Relaxed surfaces of Zr2Ru5Si3 (R-3m)

Miller indices refer to the conventional cell with roughly a = 4.3 Å, c = 26.5 Å. A slab's termination, or an adsorbate's site, needn't be the most stable one. Unless it was free, the lattice is the bulk crystal's, which may come from another functional.

A (11-20) slab (25 Ru, 15 Si and 10 Zr atoms), relaxed in r2SCAN:
50
Lattice="7.4639 0 0 2.488 8.8597 0 0 0 23.6185" pbc="T T F"
Zr 5.022 1.793 7.301
Zr 4.93 7.066 7.301
Si 0 0 7.53
Ru 2.425 0.928 7.594
Ru 7.579 2.934 7.594
Si 2.625 3.44 7.568
Si 7.327 5.419 7.568
Ru 2.373 5.925 7.594
Ru 7.527 7.932 7.594
Ru 4.976 4.43 7.732
Si 3.732 0 9.532
Ru 6.198 0.944 9.584
Si 6.244 3.53 9.646
Si 3.707 5.33 9.646
Ru 3.754 7.915 9.584
Zr 1.242 1.805 9.66
Ru 3.76 2.766 9.665
Ru 6.192 6.094 9.665
Zr 8.71 7.055 9.66
Ru 1.244 4.43 9.809
Si 0 0 11.809
Ru 2.474 0.866 11.809
Zr 4.974 1.788 11.809
Ru 7.429 2.798 11.809
Si 2.508 3.521 11.809
Ru 4.976 4.43 11.809
Si 7.444 5.339 11.809
Ru 2.523 6.062 11.809
Zr 4.977 7.072 11.809
Ru 7.478 7.994 11.809
Ru 1.244 4.43 13.81
Ru 6.198 0.944 14.034
Zr 1.242 1.805 13.959
Ru 3.76 2.766 13.953
Si 6.244 3.53 13.973
Si 3.707 5.33 13.973
Ru 6.192 6.094 13.953
Zr 8.71 7.055 13.959
Ru 3.754 7.915 14.034
Si 3.732 0 14.086
Ru 4.976 4.43 15.887
Ru 2.425 0.928 16.025
Ru 7.579 2.934 16.024
Ru 2.373 5.925 16.024
Ru 7.527 7.932 16.025
Si 0 0 16.088
Si 2.625 3.44 16.051
Si 7.327 5.419 16.051
Zr 5.022 1.793 16.318
Zr 4.93 7.066 16.318

A (1 0 -1 10) slab (25 Ru, 15 Si and 10 Zr atoms), relaxed in r2SCAN:
50
Lattice="4.3093 0 0 0 15.2722 0 0 0 23.9179" pbc="T T F"
Zr 2.155 15.221 7.365
Zr 2.155 9.089 7.486
Ru 0 1.588 7.697
Si 2.155 3.022 7.695
Ru 0 4.694 7.742
Si 2.155 6.151 7.735
Si 2.155 12.145 7.682
Ru 0 13.61 7.715
Ru 0 10.707 7.777
Ru 0 7.442 7.914
Si 0 15.261 9.614
Ru 2.155 1.456 9.732
Si 0 9.131 9.699
Ru 2.155 13.756 9.731
Zr 0 3.067 9.768
Ru 2.155 4.672 9.753
Ru 2.155 7.691 9.817
Si 0 6.066 9.88
Ru 2.155 10.543 9.904
Zr 0 12.183 9.853
Ru 0 7.749 11.797
Si 2.155 12.19 11.937
Zr 2.155 15.197 11.928
Ru 0 1.489 11.963
Si 2.155 3.04 11.959
Ru 0 4.591 11.955
Zr 2.155 6.155 11.99
Si 2.155 9.162 11.981
Ru 0 10.676 11.959
Ru 0 13.603 12.121
Si 0 0.014 14.038
Ru 2.155 10.809 14.014
Zr 0 3.013 14.15
Zr 0 9.169 14.065
Ru 2.155 13.661 14.101
Ru 2.155 1.407 14.165
Ru 2.155 4.623 14.186
Ru 2.155 7.596 14.187
Si 0 12.22 14.219
Si 0 6.091 14.304
Ru 0 13.91 16.003
Ru 0 10.644 16.141
Ru 0 1.386 16.176
Si 2.155 3.058 16.223
Ru 0 4.491 16.221
Ru 0 7.742 16.203
Si 2.155 9.207 16.236
Si 2.155 15.2 16.183
Zr 2.155 12.263 16.432
Zr 2.155 6.131 16.553

A (12-32) slab (40 Ru, 24 Si and 16 Zr atoms), relaxed in r2SCAN:
80
Lattice="10.1614 0 0 -4.6789 9.9965 0 0 0 25.9438" pbc="T T F"
Ru 1.22 0.305 7.667
Zr 9.193 1.442 7.706
Si 6.303 0.431 7.823
Ru 4.179 1.554 7.947
Zr 4.554 4.072 8.139
Si 1.746 2.736 8.159
Ru 6.905 2.727 8.354
Ru -0.634 4.056 8.496
Ru 2.15 5.175 8.716
Si 7.274 5.183 8.708
Zr 2.74 7.806 8.902
Si 0.069 6.525 8.971
Ru 5.17 6.531 8.955
Ru -2.165 7.522 9.181
Si 5.47 9.054 9.404
Ru 0.461 9.047 9.533
Zr 2.776 0.24 9.648
Ru 7.735 0.411 9.778
Ru 0.386 1.613 10.028
Si 5.465 1.659 10.073
Ru 3.235 2.871 10.304
Si 8.308 2.888 10.344
Ru 6.033 4.101 10.611
Zr 0.863 4.156 10.645
Si 3.675 5.433 10.742
Ru -1.427 5.383 10.997
Zr 6.456 6.704 11.136
Ru 1.245 6.795 11.133
Ru 4.042 7.976 11.313
Si -0.994 7.936 11.378
Si 1.806 9.217 11.666
Ru -3.3 9.259 11.699
Ru 4.289 0.423 11.956
Zr 9.18 0.511 12.009
Si 1.838 1.782 12.262
Ru 6.883 1.775 12.294
Zr 4.587 3.036 12.587
Ru -0.652 3.089 12.586
Si 7.313 4.319 12.826
Ru 2.278 4.318 12.859
Si -0.003 5.604 13.118
Ru 5.032 5.605 13.085
Ru -2.199 6.834 13.358
Zr 2.723 6.888 13.357
Ru 0.427 8.148 13.65
Si 5.472 8.141 13.682
Zr -1.87 9.413 13.934
Ru 3.021 9.5 13.988
Ru 0.449 0.664 14.245
Si 5.504 0.706 14.277
Ru 3.268 1.947 14.63
Si 8.304 1.987 14.566
Ru 6.065 3.128 14.81
Zr 0.854 3.219 14.808
Ru -1.424 4.54 14.947
Si 3.635 4.49 15.202
Ru 1.277 5.822 15.333
Zr 6.447 5.767 15.299
Si -0.998 7.035 15.6
Ru 4.075 7.052 15.639
Ru -3.237 8.31 15.916
Si 1.845 8.264 15.87
Ru -0.425 9.513 16.166
Zr 4.534 9.683 16.296
Ru 6.849 0.876 16.411
Si 1.84 0.869 16.54
Ru -0.687 2.401 16.763
Zr 4.57 2.117 17.042
Ru 2.14 3.392 16.989
Si 7.241 3.398 16.973
Si 0.036 4.74 17.236
Ru 5.16 4.748 17.228
Ru -2.217 5.867 17.448
Ru 0.405 7.196 17.589
Zr 2.756 5.851 17.805
Si 5.564 7.187 17.785
Ru 3.131 8.369 17.997
Si 1.007 9.492 18.121
Zr -1.883 8.481 18.238
Ru -4.072 9.618 18.277

A (11-23) slab (50 Ru, 30 Si and 20 Zr atoms), relaxed in r2SCAN:
100
Lattice="9.2024 0 0 2.0179 14.7907 0 0 0 25.468" pbc="T T F"
Si 2.249 14.573 7.745
Zr 1.974 2.279 7.817
Ru 1.583 4.701 7.904
Zr 3.125 9.563 7.894
Ru 2.649 12.176 7.937
Ru 3.989 6.862 8.331
Ru 4.718 14.365 8.33
Si 3.945 4.297 8.417
Si 4.988 11.79 8.46
Ru 4.451 1.871 8.793
Si 6.311 6.833 8.797
Ru 5.569 9.293 8.786
Si 7.211 14.216 8.839
Zr 7.127 1.604 8.869
Ru 6.316 4.307 8.947
Zr 8.236 8.978 8.908
Ru 7.407 11.667 8.969
Ru 9.65 13.773 9.31
Ru 8.575 6.346 9.395
Si 10.276 11.215 9.55
Si 9.238 3.812 9.595
Ru 0.52 1.19 9.757
Ru 1.546 8.664 9.778
Zr 2.053 6.049 9.962
Zr 3.084 13.367 10.126
Ru 2.592 3.392 10.3
Ru 3.685 10.749 10.311
Si 4.055 8.199 10.434
Si 3.016 0.829 10.453
Si 5.11 3.077 10.81
Ru 4.53 5.646 10.791
Si 6.16 10.483 10.849
Ru 5.591 13.047 10.768
Ru 5.569 0.511 11.026
Ru 6.55 7.915 11.027
Zr 7.103 5.276 11.232
Zr 8.14 12.676 11.238
Ru 7.651 2.671 11.301
Ru 8.663 10.064 11.324
Si 8.092 0.114 11.57
Si 9.116 7.501 11.567
Ru 9.707 4.947 11.9
Ru 10.707 12.31 11.936
Zr 1.001 2.335 12.141
Zr 2.024 9.721 12.136
Ru 2.693 7.176 12.357
Ru 3.747 14.591 12.382
Si 3.018 4.584 12.515
Si 4.068 11.964 12.565
Ru 3.592 2.021 12.734
Ru 4.601 9.416 12.734
Si 5.135 6.868 12.904
Si 6.185 14.248 12.953
Ru 5.455 4.242 13.086
Ru 6.509 11.656 13.111
Zr 6.184 1.707 13.327
Zr 7.178 9.111 13.332
Ru 7.698 6.522 13.532
Ru 8.698 13.886 13.568
Si 8.294 3.928 13.899
Si 9.289 11.331 13.901
Ru 9.742 8.768 14.144
Ru 8.736 1.371 14.167
Zr 1.062 6.157 14.23
Zr 2.099 13.556 14.236
Ru 1.615 3.531 14.442
Ru 2.652 10.917 14.441
Si 3.043 8.349 14.619
Si 2.074 0.965 14.658
Ru 3.612 5.785 14.7
Ru 4.673 13.186 14.677
Si 4.168 3.213 15.015
Si 5.148 10.633 15.034
Ru 4.592 0.65 15.168
Ru 5.518 8.084 15.157
Zr 6.119 5.465 15.342
Zr 7.149 12.784 15.506
Ru 6.664 2.852 15.711
Ru 7.657 10.169 15.69
Si 7.149 0.23 15.873
Si 8.128 7.617 15.918
Ru 9.829 12.487 16.073
Ru 8.755 5.059 16.158
Ru 1.795 7.166 16.499
Ru 2.886 14.526 16.521
Zr 9.26 2.438 16.599
Si 1.991 4.617 16.629
Zr 10.169 9.854 16.56
Ru 2.734 2.171 16.675
Ru 3.634 9.539 16.682
Si 2.892 11.999 16.671
Si 4.215 7.042 17.009
Ru 4.485 4.468 17.138
Ru 5.214 11.971 17.137
Si 5.257 14.535 17.051
Ru 6.554 6.657 17.531
Zr 6.077 9.269 17.574
Ru 7.619 14.132 17.564
Zr 5.21 1.763 17.651
Si 6.953 4.259 17.723

A (1 1 -2 18) slab (45 Ru, 27 Si and 18 Zr atoms), relaxed in r2SCAN:
90
Lattice="7.4639 0 0 2.488 15.6723 0 0 0 25.7392" pbc="T T F"
Si 6.426 2.565 7.737
Zr 7.466 5.537 7.69
Ru 7.635 10.647 7.736
Si 8.739 8.43 8.139
Zr 2.562 11.158 8.124
Ru 0.134 0.316 8.202
Ru 8.745 13.537 8.162
Ru 1.18 3.209 8.329
Zr 3.761 3.785 8.638
Ru 2.383 6.144 8.578
Si 3.704 13.775 8.657
Si 2.48 0.977 8.8
Ru 3.613 8.715 8.856
Zr 6.166 9.285 9.25
Ru 4.983 11.753 9.233
Si 4.874 6.549 9.286
Ru 6.182 14.206 9.254
Ru 4.976 1.463 9.362
Ru 6.205 4.277 9.641
Si 7.498 12.03 9.695
Ru 7.376 7.008 9.897
Si 8.695 14.938 10.016
Zr 7.487 1.91 10.232
Si 1.269 4.704 10.326
Ru 8.705 9.877 10.304
Ru 2.478 12.467 10.484
Ru 3.735 15.223 10.68
Zr 2.426 7.507 10.76
Si 3.759 10.263 10.817
Ru 2.568 2.477 10.857
Ru 3.751 5.181 11.091
Si 4.977 13.06 11.24
Zr 3.739 0.104 11.34
Ru 4.969 8.087 11.519
Si 4.977 2.911 11.561
Ru 6.252 10.674 11.63
Ru 7.459 13.413 11.774
Zr 6.212 5.751 11.918
Si 7.426 8.502 12.101
Ru 6.221 0.603 12.166
Ru 7.457 3.443 12.402
Si 8.686 11.222 12.404
Zr 2.471 13.957 12.652
Ru 1.213 6.329 12.804
Si 1.244 1.13 12.87
Ru 2.488 8.966 12.87
Ru 3.763 11.604 12.935
Zr 2.505 3.976 13.087
Si 3.754 6.71 13.335
Ru 4.983 14.49 13.337
Ru 3.731 1.658 13.573
Si 5.014 9.431 13.638
Zr 6.227 12.182 13.821
Ru 4.981 4.52 13.965
Ru 6.188 7.258 14.11
Ru 7.471 9.846 14.22
Si 7.462 15.022 14.178
Zr 6.213 2.157 14.399
Si 7.463 4.873 14.5
Ru 8.689 12.752 14.648
Si 1.217 7.67 14.922
Ru 9.872 15.456 14.882
Zr 2.55 10.426 14.979
Ru 1.241 2.71 15.059
Ru 2.498 5.465 15.255
Ru 3.735 8.056 15.435
Si 3.707 13.228 15.414
Zr 2.464 0.35 15.507
Si 3.745 2.995 15.724
Ru 5.064 10.925 15.842
Si 4.942 5.903 16.045
Ru 6.235 13.656 16.098
Ru 4.976 0.798 16.377
Ru 6.257 3.727 16.485
Ru 7.457 6.18 16.507
Zr 6.274 8.647 16.49
Si 7.565 11.384 16.453
Si 7.471 1.283 16.94
Ru 8.827 9.218 16.883
Si 1.272 4.158 17.083
Zr 8.678 14.148 17.101
Ru 2.593 11.789 17.161
Ru 3.795 14.724 17.41
Ru 2.354 1.945 17.537
Ru 3.695 4.395 17.577
Zr 2.413 6.775 17.615
Si 3.7 9.502 17.6
Ru 4.804 7.286 18.004
Zr 4.974 12.395 18.049
Si 6.014 15.368 18.002

A (21-31) slab (40 Ru, 24 Si and 16 Zr atoms), relaxed in r2SCAN with the first 30 atoms held:
80
Lattice="9.2024 0 0 -3.0269 10.9921 0 0 0 26.1192" pbc="T T F"
Zr -0.949 10.72 11.011
Ru 5.645 10.001 11.155
Si 3.088 9.297 11.295
Ru 0.694 8.638 11.427
Si -2.018 7.891 11.576
Ru 4.473 7.145 11.726
Si 2.079 6.485 11.857
Ru -0.478 5.781 11.998
Zr 6.115 5.063 12.142
Ru 3.592 4.368 12.281
Zr 1.069 3.673 12.42
Ru 7.663 2.955 12.563
Si 5.106 2.251 12.704
Ru 2.711 1.591 12.836
Si 0 0.845 12.985
Ru 6.491 0.098 13.134
Si 1.07 10.431 13.266
Ru -1.487 9.727 13.407
Zr 5.106 9.008 13.55
Ru 2.583 8.314 13.689
Zr 0.06 7.619 13.828
Ru 6.654 6.9 13.972
Si 4.097 6.196 14.112
Ru 1.702 5.537 14.244
Si -1.009 4.79 14.394
Ru 5.482 4.044 14.543
Si 3.088 3.384 14.675
Ru 0.531 2.68 14.815
Zr 7.124 1.962 14.959
Ru 4.601 1.267 15.098
Ru 4.303 6.016 7.746
Zr 6.097 4.161 7.803
Si 1.974 5.481 7.787
Zr 1.054 2.666 8.035
Ru -0.339 4.78 7.966
Ru 3.598 3.475 8.351
Ru 7.611 2.013 8.464
Si 5.149 1.495 8.558
Ru 2.823 0.668 8.705
Si 6.137 10.983 8.793
Ru 3.366 10.323 8.988
Zr 5.116 8.19 9.135
Si 1.026 9.5 9.138
Ru -1.499 9.032 9.259
Zr 0.005 6.818 9.451
Ru 2.588 7.45 9.584
Ru 6.626 6.012 9.746
Si 4.147 5.351 9.982
Si -1.022 3.912 10.125
Ru 1.665 4.642 10.056
Ru 5.502 3.204 10.352
Ru 0.555 1.839 10.548
Si 3.047 2.481 10.476
Zr 7.129 1.104 10.752
Ru 4.606 0.439 10.993
Zr 2.075 0.589 15.234
Ru 5.609 10.833 15.428
Si 3.125 10.192 15.514
Ru 0.663 9.471 15.635
Ru 4.507 8.045 15.917
Si -2.028 8.751 15.852
Si 2.033 7.33 16.036
Ru -0.443 6.665 16.193
Ru 3.567 5.241 16.389
Zr 6.094 5.853 16.511
Si 5.178 3.169 16.844
Ru 7.709 3.765 16.783
Zr 1.101 4.423 16.863
Ru 2.824 2.345 17.023
Si -0.058 1.674 17.174
Ru 6.459 1.006 17.282
Si 4.049 0.178 17.444
Ru -1.5 10.683 17.498
Ru 2.584 9.204 17.643
Ru 6.654 7.762 18.016
Zr 5.124 9.953 17.963
Si 4.072 7.172 18.134
Zr 0.022 8.572 18.229
Ru 1.577 6.539 18.264
Si -0.913 5.829 18.399

A (1 1 -2 12) slab (35 Ru, 21 Si and 14 Zr atoms), relaxed in r2SCAN:
70
Lattice="7.4639 0 0 2.488 12.3601 0 0 0 26.5167" pbc="T T F"
Ru 7.495 2.101 7.805
Ru 8.889 11.632 7.941
Zr 3.838 12.18 8.199
Si 2.459 2.483 8.288
Si 2.495 9.546 8.735
Ru 4.999 2.886 8.763
Zr 8.693 6.664 8.829
Ru 3.711 0.585 9.201
Si 7.476 3.785 9.424
Ru 4.832 9.966 9.388
Si 6.291 0.98 9.619
Ru 3.595 7.408 9.584
Ru 2.395 4.408 9.745
Zr 7.402 10.566 9.655
Zr 4.998 5.147 10.143
Si 6.118 7.946 10.238
Ru 1.233 1.616 10.279
Ru 2.483 11.388 10.597
Ru 8.618 8.483 10.753
Si 3.771 2.39 10.851
Ru 7.486 5.733 11.018
Si 4.976 11.85 11.051
Ru 6.224 2.893 11.358
Zr 3.669 9.148 11.495
Si 2.515 6.342 11.586
Ru 4.998 0.115 11.707
Zr 1.274 3.577 12.056
Ru 6.219 9.879 12.122
Ru 4.997 6.957 12.293
Si 7.432 0.82 12.364
Ru 3.789 4.251 12.517
Si 8.675 10.417 12.606
Ru 2.523 1.298 12.809
Zr 7.474 7.644 12.967
Si 6.22 4.848 13.258
Ru 3.732 11.028 13.258
Zr 4.966 2.052 13.549
Ru 2.453 8.398 13.708
Si 6.253 11.639 13.911
Ru 1.187 5.446 13.999
Ru 7.443 2.739 14.224
Si 5.008 8.877 14.153
Ru 8.709 12.177 14.394
Zr 3.702 6.12 14.461
Ru 7.442 9.581 14.809
Si 2.461 3.354 14.931
Zr 1.307 0.548 15.022
Ru 6.215 6.803 15.159
Ru 4.954 3.963 15.499
Si 2.488 10.207 15.466
Si 8.669 7.306 15.665
Ru 3.822 1.213 15.763
Ru 4.981 10.668 15.92
Ru 3.743 8.081 16.238
Si 6.321 1.751 16.279
Zr 7.442 4.55 16.374
Ru 2.581 5.288 16.772
Ru 1.381 2.288 16.933
Si 6.149 8.716 16.898
Zr 7.526 11.49 16.861
Si 4.964 5.911 17.092
Ru 2.632 12.09 17.129
Ru 8.729 9.111 17.315
Zr 3.747 3.032 17.688
Si 2.481 0.15 17.781
Ru 7.441 6.811 17.754
Si 2.517 7.214 18.229
Zr 3.626 9.876 18.318
Ru 6.039 10.425 18.576
Ru 4.945 7.595 18.712

A (13-44) slab (55 Ru, 33 Si and 22 Zr atoms), relaxed in r2SCAN:
110
Lattice="10.1614 0 0 -2.8514 13.7103 0 0 0 26.8597" pbc="T T F"
Si 1.67 10.139 7.843
Zr 4.54 11.172 7.911
Ru -0.449 11.287 8.105
Ru 2.22 5.085 8.311
Zr 2.74 0.039 8.534
Si 7.356 12.444 8.451
Ru 2.29 12.337 8.619
Si 0.019 6.224 8.732
Ru 4.956 6.226 8.676
Zr 2.735 7.484 8.684
Ru 4.908 13.569 8.865
Ru 7.91 7.257 9.02
Si 5.476 1.052 9.207
Ru 0.309 1.024 9.266
Si 5.453 8.505 9.442
Ru 0.454 8.658 9.46
Zr -1.979 9.778 9.493
Si 8.363 2.312 9.642
Ru 3.332 2.365 9.566
Zr 0.836 3.587 9.729
Ru 3.123 9.89 9.793
Ru 6.172 3.343 9.914
Ru 5.901 11.008 10.128
Si 0.795 11.11 10.228
Si 3.603 4.871 10.289
Ru 8.808 4.817 10.471
Ru -1.436 12.274 10.575
Si 3.641 12.29 10.627
Zr 6.443 5.955 10.673
Ru 1.254 6.186 10.794
Ru 1.346 13.493 10.976
Zr 6.345 13.498 11.064
Si -1.008 7.323 11.162
Ru 4.062 7.311 11.161
Si 1.859 1.072 11.269
Ru 6.892 0.989 11.466
Si 1.805 8.524 11.582
Ru 6.885 8.51 11.559
Zr 4.622 2.321 11.757
Ru 9.525 2.375 11.844
Ru -0.453 9.695 11.942
Zr 4.526 9.769 12.047
Si 7.333 3.511 12.132
Ru 2.22 3.57 12.122
Ru 2.193 10.98 12.378
Si 7.385 10.953 12.406
Si 0.014 4.771 12.576
Ru 5.028 4.79 12.605
Zr -0.084 12.219 12.849
Ru 4.799 12.284 12.884
Ru 7.964 5.907 12.986
Zr 2.693 6.033 13.03
Si 2.627 13.477 13.204
Ru -2.404 13.45 13.271
Ru 0.402 7.235 13.43
Si 5.482 7.235 13.43
Ru 3.207 1.02 13.589
Si 8.338 0.994 13.656
Zr 8.272 8.438 13.83
Ru 3.001 8.563 13.874
Ru 6.165 2.187 13.976
Zr 0.887 2.251 14.011
Si 0.79 9.7 14.284
Ru 5.937 9.68 14.255
Si 3.58 3.518 14.454
Ru 8.772 3.49 14.482
Ru -1.416 10.901 14.737
Si 3.632 10.959 14.728
Zr 6.439 4.701 14.813
Ru 1.256 4.776 14.918
Ru 1.44 12.095 15.016
Zr 6.343 12.149 15.102
Si -1.001 5.947 15.278
Ru 4.08 5.96 15.301
Ru 4.072 13.481 15.394
Si -1.055 13.398 15.591
Si 1.811 7.148 15.697
Ru 6.903 7.159 15.699
Zr 4.619 0.973 15.796
Ru 9.619 0.978 15.884
Ru -0.45 8.284 16.065
Si 7.324 2.18 16.233
Zr 4.522 8.515 16.187
Ru 2.24 2.196 16.284
Ru 2.157 9.653 16.389
Si 0.008 3.36 16.632
Si 7.362 9.599 16.571
Ru 5.064 3.463 16.732
Ru 4.793 11.128 16.946
Ru 7.842 4.58 17.066
Zr -0.033 10.884 17.131
Si 2.602 12.159 17.218
Ru 7.633 12.105 17.294
Zr 2.782 4.693 17.366
Ru 0.349 5.813 17.4
Si 5.512 5.966 17.418
Ru 0.495 13.447 17.594
Si 5.489 13.419 17.653
Ru 3.055 7.214 17.84
Ru 6.057 0.901 17.995
Si 0.784 8.246 18.128
Ru 8.675 2.133 18.24
Zr 8.23 6.987 18.176
Ru 6.009 8.244 18.183
Zr 0.915 0.721 18.326
Si 3.609 2.026 18.409
Ru -1.417 9.385 18.548
Ru 1.252 3.183 18.755
Zr 6.425 3.298 18.949
Si -0.866 4.331 19.016

A (11-26) slab (30 Ru, 18 Si and 12 Zr atoms), relaxed in r2SCAN:
60
Lattice="7.4639 0 0 2.488 9.8521 0 0 0 26.2708" pbc="T T F"
Zr 4.839 4.511 7.528
Ru 6.212 9.806 7.818
Ru 7.442 5.325 8.046
Si 6.208 0.345 8.178
Si 2.427 6.175 8.444
Ru 1.209 0.887 8.54
Ru 4.815 6.811 8.702
Zr 7.424 7.754 8.837
Si 3.674 2 8.882
Ru 6.085 2.637 8.961
Zr 1.226 3.472 9.188
Ru 2.442 8.531 9.531
Ru 3.726 4.309 9.824
Si 4.999 9.172 9.847
Si 6.222 5.193 10.162
Ru 4.98 0.191 10.325
Ru 8.681 5.915 10.599
Si 7.483 1.028 10.669
Ru 2.479 1.728 10.993
Zr 3.729 6.75 11.036
Zr 5.016 2.576 11.41
Ru 6.249 7.675 11.418
Ru 7.508 3.381 11.708
Si 8.706 8.303 11.701
Si 2.461 4.158 12.123
Ru 3.764 9.132 12.17
Si 3.698 0.074 12.568
Ru 4.987 4.995 12.557
Ru 6.241 0.676 12.879
Zr 7.477 5.811 12.921
Zr 1.231 1.641 13.35
Ru 2.467 6.777 13.392
Ru 3.721 2.458 13.714
Si 5.01 7.378 13.703
Si 6.246 3.294 14.148
Ru 7.432 8.172 14.101
Ru 1.2 4.072 14.563
Si 2.49 9.001 14.569
Zr 3.692 4.877 14.861
Ru 4.947 9.63 14.852
Zr 4.979 0.702 15.235
Ru 6.229 5.725 15.278
Si 8.689 6.425 15.602
Ru 7.491 1.537 15.671
Ru 3.728 7.262 15.946
Si 2.486 2.26 16.109
Ru 4.982 3.143 16.447
Si 6.197 8.133 16.423
Ru 8.754 8.773 16.74
Zr 7.481 3.981 17.083
Ru 2.623 4.815 17.31
Si 5.033 5.452 17.388
Zr 3.772 9.551 17.434
Ru 3.893 0.642 17.568
Ru 7.499 6.565 17.73
Si 6.281 1.277 17.827
Si 2.5 7.107 18.093
Ru 1.266 2.127 18.225
Ru 4.984 7.499 18.453
Zr 3.868 2.941 18.742

A (2 1 -3 10) slab (45 Ru, 27 Si and 18 Zr atoms), relaxed in r2SCAN:
90
Lattice="10.1614 0 0 -1.8275 11.2538 0 0 0 25.1162" pbc="T T F"
Zr 0.94 2.43 7.432
Zr 7.296 0.332 7.557
Ru -0.511 4.915 7.74
Ru 2.28 0.199 7.765
Ru 5.49 2.688 7.833
Si 4.678 5.036 7.817
Si 8.295 7.121 7.79
Ru 6.96 9.316 7.811
Si 1.925 9.374 7.778
Ru 3.511 7.227 7.853
Zr 7.326 4.456 8.579
Zr 1.023 6.733 8.558
Ru 8.791 2.154 8.747
Ru 2.517 4.339 8.662
Si 8.301 11.186 8.712
Si 3.515 2.002 8.842
Ru -0.417 8.937 8.805
Ru 6 6.742 8.935
Si 4.752 9.023 8.86
Ru 3.283 11.196 8.885
Ru 1.33 1.886 9.988
Si 6.443 1.938 9.971
Si -0.015 4.143 9.975
Ru 8.798 6.34 10.071
Si 3.697 6.4 10.098
Ru 2.435 8.626 10.073
Zr 0.931 10.829 10.137
Ru 5.837 10.896 10.121
Ru 5.133 4.171 10.155
Zr 7.415 8.652 10.157
Zr 2.792 3.771 11.231
Ru 1.401 6.022 11.218
Si 6.496 5.992 11.241
Si 0.048 8.207 11.229
Ru 4.283 1.523 11.258
Zr 9.164 1.513 11.281
Ru 7.701 3.735 11.314
Ru 5.08 8.302 11.352
Ru -1.4 10.538 11.387
Si 3.698 10.485 11.352
Ru 0.448 3.378 12.488
Si 5.534 3.359 12.54
Zr 9.208 5.625 12.534
Ru 4.305 5.68 12.451
Si 1.827 1.122 12.558
Ru 6.908 1.122 12.558
Zr 2.781 7.872 12.583
Ru 1.38 10.119 12.628
Si 6.455 10.139 12.576
Ru 7.684 7.818 12.665
Ru 3.227 2.96 13.729
Zr 4.653 0.731 13.835
Si 8.291 3.012 13.764
Ru 6.908 5.195 13.764
Ru 4.288 9.762 13.802
Ru 9.533 0.721 13.858
Si 1.78 5.29 13.887
Ru 0.427 7.475 13.898
Si 5.493 7.505 13.875
Zr -0.964 9.726 13.885
Ru 6.151 2.601 14.995
Zr 0.896 2.669 14.979
Zr 4.574 4.845 14.959
Ru -0.607 4.871 15.044
Si 8.292 7.097 15.018
Ru 3.191 7.158 15.045
Ru 6.856 9.326 14.962
Si 7.373 0.305 15.145
Ru 2.325 0.358 15.128
Si 1.842 9.354 15.141
Ru 8.706 2.301 16.231
Ru 5.989 6.755 16.181
Si 0.14 0.241 16.275
Si 7.237 4.474 16.256
Ru 2.244 4.56 16.311
Ru 5.026 0.09 16.369
Si 3.688 2.311 16.404
Zr 4.663 9.042 16.538
Ru -0.689 9.158 16.455
Zr 0.804 6.765 16.558
Si -0.097 4.123 17.338
Ru 5.028 4.182 17.306
Ru 8.478 6.271 17.263
Si 3.693 6.376 17.326
Si 7.31 8.461 17.299
Ru 6.499 10.81 17.283
Ru 1.375 2.045 17.351
Ru 2.339 8.583 17.376
Zr 6.52 1.912 17.56
Zr 0.888 11.068 17.684
